Relaxed structures: R3m RbIO3(11-20) on I-42d CuGaS2(110)

3 cells of RbIO3(11-20) on 2 of CuGaS2(110), with [0001] along [1-10]; the film is strained by −3.2% and −4.3% in the plane and +3.1% along its normal. The learned potential PET-MAD placed the film on the substrate, for up to three pairs of terminations. DFT then relaxed up to 6 Å on each side of the interface, with the rest of the substrate held and the rest of the film rigid, and the same atoms of each slab alone.

The interface (24 Cu, 24 Ga, 18 I, 54 O, 18 Rb and 48 S atoms), relaxed in r2SCAN+rVV10:
186
Lattice="4.3727 6.0972 0 -8.5019 6.0972 0 0 0 56" pbc="T T F"
S -3.189 2.337 7.287
S -5.254 8.434 7.287
S -7.486 5.406 7.611
S -1.048 5.406 7.611
Cu -1.369 3.237 8.14
Ga -5.573 6.471 8.132
Ga 0.864 6.471 8.132
Cu -3.434 9.334 8.14
Cu -6.149 8.968 9.308
Cu 0.289 8.968 9.308
S 0.088 2.283 9.519
S -4.242 5.25 9.486
S 2.195 5.25 9.486
Ga -2.126 6.092 9.484
Ga 4.312 6.092 9.484
S -1.976 8.38 9.519
Cu -5.294 6.093 11.348
Cu 1.143 6.093 11.348
S -3.174 2.287 11.353
Ga -1.013 3.061 11.363
S -7.455 5.346 11.37
S -1.018 5.346 11.37
S -5.239 8.384 11.353
Ga -3.078 9.158 11.363
Cu 0 0 13.239
S 0.029 2.285 13.24
Ga -4.251 3.049 13.239
Ga 2.186 3.049 13.239
S -4.22 5.337 13.237
S 2.218 5.337 13.237
Cu -2.065 6.097 13.239
S -2.035 8.382 13.24
S -3.187 2.288 15.116
Cu -1.032 3.049 15.114
S -1.003 5.334 15.113
Ga -5.283 6.097 15.114
Ga 1.154 6.097 15.114
S -5.252 8.385 15.116
Cu -3.097 9.146 15.114
S -3.067 11.431 15.113
Ga 0 0 16.99
S 0.031 2.288 16.989
Cu -4.251 3.049 16.99
Cu 2.186 3.049 16.99
S -4.221 5.334 16.992
S 2.216 5.334 16.992
Ga -2.065 6.097 16.99
S -2.033 8.385 16.989
Ga -1.032 3.049 18.866
S -7.438 5.337 18.868
S -1.001 5.337 18.868
Cu -5.283 6.097 18.866
Cu 1.154 6.097 18.866
S -5.254 8.382 18.864
S 1.183 8.382 18.864
Ga -3.097 9.146 18.866
Cu 0 0 20.742
S 0.029 2.285 20.744
Ga -4.251 3.049 20.742
Ga 2.186 3.049 20.742
S -4.22 5.337 20.74
S 2.218 5.337 20.74
Cu -2.065 6.097 20.742
S -2.035 8.382 20.744
S -3.187 2.288 22.619
Cu -1.032 3.049 22.618
S -1.003 5.334 22.616
Ga -5.283 6.097 22.618
Ga 1.154 6.097 22.618
S -5.252 8.385 22.619
Cu -3.097 9.146 22.618
S -3.067 11.431 22.616
S 0.058 2.278 24.466
Cu -4.278 3.079 24.473
S 2.228 5.346 24.513
S -4.23 5.365 24.519
Ga -8.481 6.089 24.501
Ga -2.068 6.13 24.472
S -2.054 8.415 24.489
Cu -6.297 9.159 24.504
S -3.207 2.301 26.336
Ga -1.069 3.046 26.298
S -0.922 5.32 26.289
S -7.405 5.36 26.407
S -5.253 8.413 26.405
Ga -3.083 9.158 26.418
Cu -5.2 6.109 26.48
Cu 1.261 6.109 26.458
Cu -2.467 6.089 27.665
Cu 3.928 6.249 27.759
Ga 2.007 3.236 28.077
S -1.934 8.227 28.148
S -0.085 2.345 28.225
Ga -4.252 3.177 28.167
S -4.355 5.383 28.467
S 2.024 5.428 28.497
O -5.863 8.59 29.744
O -3.19 2.801 29.77
O -2.844 9.851 30.518
Rb -0.995 4.62 30.91
I -6.842 7.681 31.035
I 1.371 7.63 31.121
I -2.856 8.169 31.146
O -1.208 1.41 31.164
O -1.101 7.655 31.228
Rb 3.366 4.752 31.494
Rb -4.879 4.634 31.564
O -5.343 7.308 31.935
O 1.082 2.975 32.017
O -3.127 2.675 32.519
O -3.033 8.67 32.887
O -2.801 5.738 33.133
O 1.094 5.81 33.129
O -7.468 5.882 33.148
Rb -0.926 1.486 34.476
O -5.431 4.52 34.459
O 3.108 4.461 34.469
I -2.885 4.62 34.548
I 1.293 4.642 34.511
Rb -0.832 7.632 34.489
I -2.879 10.773 34.489
Rb -5.064 7.604 34.672
O -1.097 4.319 34.751
O -7.397 5.823 35.889
O -3.106 5.823 35.889
O 1.186 5.823 35.889
O -3.14 2.778 36.449
O 1.151 2.778 36.449
O -3.059 8.875 36.449
O -1.112 1.267 37.795
Rb -5.122 4.531 37.797
Rb -0.831 4.531 37.797
O -5.322 7.364 37.795
O -1.031 7.364 37.795
I -7.145 7.666 37.795
I -2.854 7.666 37.795
I 1.438 7.666 37.795
Rb -5.041 10.628 37.797
O -3.146 2.775 39.144
O 1.145 2.775 39.144
O -3.065 8.872 39.144
O -7.391 5.827 39.704
O -3.1 5.827 39.704
O 1.192 5.827 39.704
Rb -0.871 1.482 41.052
O -5.363 4.315 41.051
O -1.071 4.315 41.051
I -2.894 4.617 41.051
I 1.397 4.617 41.051
Rb -5.082 7.579 41.052
Rb -0.79 7.579 41.052
O -5.282 10.413 41.051
I -2.813 10.715 41.051
O -7.397 5.823 42.4
O -3.106 5.823 42.4
O 1.186 5.823 42.4
O -3.14 2.778 42.96
O 1.151 2.778 42.96
O -3.059 8.875 42.96
O -1.173 1.342 44.305
Rb -5.171 4.505 44.318
Rb -0.88 4.505 44.318
O -5.383 7.439 44.305
O -1.091 7.439 44.305
I -7.213 7.652 44.316
I -2.921 7.652 44.316
I 1.371 7.652 44.316
Rb -5.09 10.602 44.318
O -3.116 2.685 45.751
O 1.175 2.685 45.751
O -3.035 8.782 45.751
O -7.412 5.66 46.057
O -3.12 5.66 46.057
O 1.171 5.66 46.057
Rb -0.892 1.529 47.445
Rb -5.102 7.627 47.445
Rb -0.811 7.627 47.445
O -5.4 4.445 47.567
O -1.108 4.445 47.567
O 3.183 4.445 47.567
I -2.924 4.763 47.641
I 1.368 4.763 47.641
I -2.842 10.861 47.641
O -7.274 6.18 48.764
O -2.982 6.18 48.764
O 1.309 6.18 48.764

The strained slab of R3m RbIO3(11-20) alone (18 I, 54 O and 18 Rb atoms), relaxed in r2SCAN+rVV10:
90
Lattice="4.3727 6.0972 0 -8.5019 6.0972 0 0 0 32" pbc="T T F"
O -2.987 3.312 6.683
O 1.305 3.312 6.683
O -2.906 9.409 6.683
I -7.126 8.001 7.79
I -2.835 8.001 7.79
I 1.457 8.001 7.79
O -1.113 1.599 7.861
O -5.324 7.697 7.861
O -1.032 7.696 7.861
Rb -5.104 4.779 7.978
Rb -0.812 4.779 7.978
Rb -5.023 10.876 7.978
O -3.106 2.795 9.359
O 1.186 2.795 9.359
O -3.025 8.892 9.359
O -7.329 5.925 9.691
O -3.038 5.925 9.691
O 1.253 5.925 9.691
Rb -0.874 1.655 11.114
O -5.394 4.599 11.116
O -1.103 4.599 11.116
O 3.189 4.599 11.116
I -2.918 4.798 11.112
I 1.373 4.798 11.112
Rb -5.084 7.752 11.114
Rb -0.793 7.752 11.114
I -2.837 10.895 11.112
O -7.351 6.003 12.466
O -3.059 6.003 12.466
O 1.232 6.003 12.466
O -3.094 2.958 13.026
O 1.197 2.958 13.026
O -3.013 9.055 13.026
O -1.065 1.446 14.373
Rb -5.076 4.71 14.374
Rb -0.784 4.71 14.374
O -5.276 7.544 14.373
O -0.984 7.544 14.373
I -7.099 7.846 14.373
I -2.807 7.846 14.373
I 1.484 7.846 14.373
Rb -4.995 10.807 14.374
O -3.1 2.954 15.722
O 1.192 2.954 15.722
O -3.019 9.052 15.722
O -7.345 6.006 16.282
O -3.054 6.006 16.282
O 1.238 6.006 16.282
Rb -0.825 1.662 17.63
O -5.316 4.495 17.629
O -1.025 4.495 17.629
I -2.848 4.797 17.629
I 1.444 4.797 17.629
Rb -5.035 7.759 17.63
Rb -0.744 7.759 17.63
O -5.235 10.592 17.629
I -2.767 10.894 17.629
O -7.351 6.003 18.978
O -3.059 6.003 18.978
O 1.232 6.003 18.978
O -3.094 2.958 19.538
O 1.197 2.958 19.538
O -3.013 9.055 19.538
O -1.126 1.522 20.883
Rb -5.125 4.685 20.896
Rb -0.833 4.685 20.896
O -5.337 7.619 20.883
O -1.045 7.619 20.883
I -7.166 7.831 20.894
I -2.874 7.831 20.894
I 1.417 7.831 20.894
Rb -5.044 10.782 20.896
O -3.07 2.864 22.329
O 1.222 2.864 22.329
O -2.989 8.962 22.329
O -7.366 5.84 22.635
O -3.074 5.84 22.635
O 1.217 5.84 22.635
Rb -0.845 1.709 24.023
Rb -5.056 7.806 24.023
Rb -0.764 7.806 24.023
O -5.353 4.624 24.145
O -1.062 4.624 24.145
O 3.23 4.624 24.145
I -2.877 4.943 24.219
I 1.414 4.943 24.219
I -2.796 11.04 24.219
O -7.227 6.36 25.342
O -2.936 6.36 25.342
O 1.356 6.36 25.342
